Relaxed structures: Pn-3m SiC2N4(100) on P42/nmc HgI2(001)

2 cells of SiC2N4(100) on 5 of HgI2(001), with [01-1] along [120]; the film is strained by +4.9% and +4.9% in the plane and −10.2% along its normal. The learned potential PET-MAD placed the film on the substrate, for up to three pairs of terminations. DFT then relaxed up to 6 Å on each side of the interface, with the rest of the substrate held and the rest of the film rigid, and the same atoms of each slab alone.

The interface (24 C, 20 Hg, 40 I, 48 N and 12 Si atoms), relaxed in r2SCAN+rVV10:
144
Lattice="4.4026 8.8052 0 -8.8052 4.4026 0 0 0 53.76" pbc="T T F"
I -6.59 4.402 7.203
I -2.188 4.402 7.203
I -6.59 8.805 7.203
I -2.187 8.805 7.203
I 2.215 8.805 7.203
Hg -8.79 4.395 8.975
Hg -4.388 4.395 8.975
Hg 0.015 4.395 8.975
Hg -4.388 8.798 8.975
Hg 0.015 8.798 8.975
I -4.391 2.2 10.74
I 0.012 2.2 10.74
I -4.391 6.602 10.74
I 0.012 6.602 10.74
I -4.391 11.005 10.74
I -6.604 4.403 13.387
I -2.201 4.403 13.387
I 2.201 4.403 13.387
I -2.201 8.805 13.387
I 2.201 8.805 13.387
Hg -2.201 2.201 15.157
Hg -6.604 6.604 15.157
Hg -2.201 6.604 15.157
Hg 2.201 6.604 15.157
Hg -2.201 11.007 15.157
I -4.403 2.201 16.927
I 0 2.201 16.927
I -4.403 6.604 16.927
I 0 6.604 16.927
I -4.403 11.007 16.927
I -6.604 4.403 19.673
I -2.201 4.403 19.673
I 2.201 4.403 19.673
I -2.201 8.805 19.673
I 2.201 8.805 19.673
Hg 0 0 21.443
Hg -4.403 4.403 21.443
Hg 0 4.403 21.443
Hg -4.403 8.805 21.443
Hg 0 8.805 21.443
I -4.403 2.201 23.213
I 0 2.201 23.213
I -4.403 6.604 23.213
I 0 6.604 23.213
I -4.403 11.007 23.213
I 2.188 4.399 25.772
I -2.561 9.009 25.842
I -2.252 4.728 25.908
I 1.9 8.871 26.133
I -6.223 3.992 26.41
Hg -1.513 2.542 27.216
Hg -6.206 6.559 27.439
Hg 2.542 6.458 27.581
Hg -1.149 7.826 27.705
Hg -2.15 11.634 28.908
I 0.348 2.077 29.162
I 0.08 6.092 29.297
N -1.119 9.694 29.305
I -4.379 7.622 29.463
I -4.853 11.47 29.822
C -0.312 9.624 30.201
I -2.723 3.774 30.377
N -6.062 4.052 30.674
N 0.522 9.467 31.096
C -6.182 5.09 31.225
Si -5.475 7.567 31.834
Si -2.945 1.825 31.876
N -6.33 6.152 31.884
N -6.431 8.909 32.161
N -1.43 1.24 32.299
C -0.577 0.497 32.708
N -4.056 7.691 32.742
C 1.455 4.991 32.79
C -3.041 7.053 32.949
N -2.019 6.452 33.141
N -4.109 12.943 33.057
N -3.696 2.407 33.28
N 0.58 5.546 33.395
C -4.815 2.858 33.451
N -5.897 3.319 33.653
Si -0.804 6.021 34.245
Si -7.378 3.811 34.268
N -1.34 4.686 35.146
N -7.1 5.243 35.129
N -0.496 7.444 35.129
N -3.541 11.29 35.146
C -2.012 3.861 35.728
C -6.41 6.058 35.702
C 0.193 8.259 35.702
C -4.213 10.465 35.728
N -2.694 3.026 36.286
N -5.746 6.874 36.291
N 0.858 9.075 36.291
N -4.895 9.63 36.286
Si -3.123 1.649 37.202
Si -5.324 8.253 37.202
N -1.747 1.218 38.113
N 2.097 4.259 38.116
N -3.948 7.822 38.113
N -0.104 10.863 38.116
C -0.923 0.543 38.695
C -5.324 2.739 38.696
C 1.28 4.941 38.696
C -3.124 7.147 38.695
N -6.151 3.415 39.272
N 0.453 5.616 39.272
N -2.307 6.463 39.265
N 4.297 8.664 39.265
Si -7.524 3.856 40.182
Si -0.92 6.058 40.182
N -1.34 4.686 41.109
N -7.1 5.243 41.091
N -0.496 7.444 41.091
N -3.541 11.29 41.109
C -2.012 3.861 41.691
C -6.41 6.058 41.665
C 0.193 8.259 41.665
C -4.213 10.465 41.691
N -2.694 3.026 42.249
N -4.895 9.63 42.249
N -5.746 6.874 42.253
N 0.858 9.075 42.253
Si -3.329 1.717 43.098
Si -5.53 8.32 43.098
N 1.785 4.392 43.716
N -0.416 10.996 43.716
C 0.796 4.932 44.081
C -1.405 11.536 44.081
N -2.279 1.373 44.386
N -0.214 5.547 44.37
N -4.481 7.977 44.386
N -2.415 12.151 44.37
C -1.243 0.876 44.702
C -3.445 7.48 44.702
N -0.137 0.461 45.032
N -2.339 7.065 45.032
Si -1.663 5.549 45.145
Si -3.865 12.153 45.145
N -2.302 4.236 45.827
N -4.504 10.84 45.827
C -3.55 4.171 46.234
C 3.054 6.372 46.234
N -4.664 4.059 46.575
N 1.939 6.261 46.575

The strained slab of Pn-3m SiC2N4(100) alone (24 C, 48 N and 12 Si atoms), relaxed in r2SCAN+rVV10:
84
Lattice="4.4026 8.8052 0 -8.8052 4.4026 0 0 0 28.8" pbc="T T F"
N -2.232 8.401 6.624
N 0.014 1.839 6.788
C -1.169 8.69 7.014
C -7.717 6.535 7.141
N 0.025 8.934 7.481
N -6.51 6.785 7.569
Si 0.622 10.317 8.029
N -4.559 2.986 8.12
N 2.132 5.256 8.135
Si -5.895 8.182 8.059
C -5.72 3.291 8.345
C 0.959 5.519 8.364
N -6.846 3.638 8.565
N -0.177 5.824 8.588
N -2.319 1.57 8.791
N -4.416 8.251 8.787
C -3.548 7.427 9.028
C -1.421 0.789 9.057
N -2.719 6.635 9.35
N 3.835 8.844 9.415
Si -7.832 3.97 9.902
Si -1.198 6.16 9.895
N -7.155 5.27 10.748
N -0.551 7.471 10.748
N -1.395 4.714 10.766
N -3.596 11.318 10.766
C -2.067 3.888 11.348
C -6.465 6.085 11.322
C 0.139 8.286 11.322
C -4.268 10.492 11.348
N -2.748 3.054 11.906
N -5.801 6.901 11.91
N 0.803 9.103 11.91
N -4.95 9.658 11.906
Si -3.178 1.677 12.822
Si -5.379 8.281 12.822
N -1.802 1.246 13.733
N 2.042 4.286 13.736
N -4.003 7.85 13.733
N -0.159 10.89 13.736
C -0.978 0.571 14.315
C -5.379 2.767 14.316
C 1.225 4.968 14.316
C -3.179 7.175 14.315
N -6.205 3.442 14.891
N 0.398 5.643 14.891
N -2.362 6.491 14.885
N 4.242 8.692 14.885
Si -7.579 3.884 15.802
Si -0.975 6.085 15.802
N -1.395 4.714 16.729
N -7.155 5.27 16.711
N -0.551 7.471 16.711
N -3.596 11.318 16.729
C -2.067 3.888 17.311
C -6.465 6.085 17.284
C 0.139 8.286 17.284
C -4.268 10.492 17.311
N -2.748 3.054 17.869
N -5.801 6.901 17.873
N 0.803 9.103 17.873
N -4.95 9.658 17.869
Si -3.384 1.744 18.718
Si -5.585 8.348 18.718
N 1.731 4.419 19.336
N -0.471 11.023 19.336
C 0.741 4.96 19.701
C -1.46 11.564 19.701
N -2.334 1.401 20.006
N -0.269 5.574 19.99
N -4.535 8.004 20.006
N -2.47 12.178 19.99
C -1.298 0.904 20.322
C -3.5 7.508 20.322
N -0.192 0.489 20.652
N -2.394 7.093 20.652
Si -1.718 5.577 20.764
Si -3.92 12.181 20.764
N -2.357 4.263 21.446
N -4.559 10.867 21.446
C -3.605 4.198 21.854
C 2.999 6.4 21.854
N -4.719 4.087 22.195
N 1.884 6.288 22.195
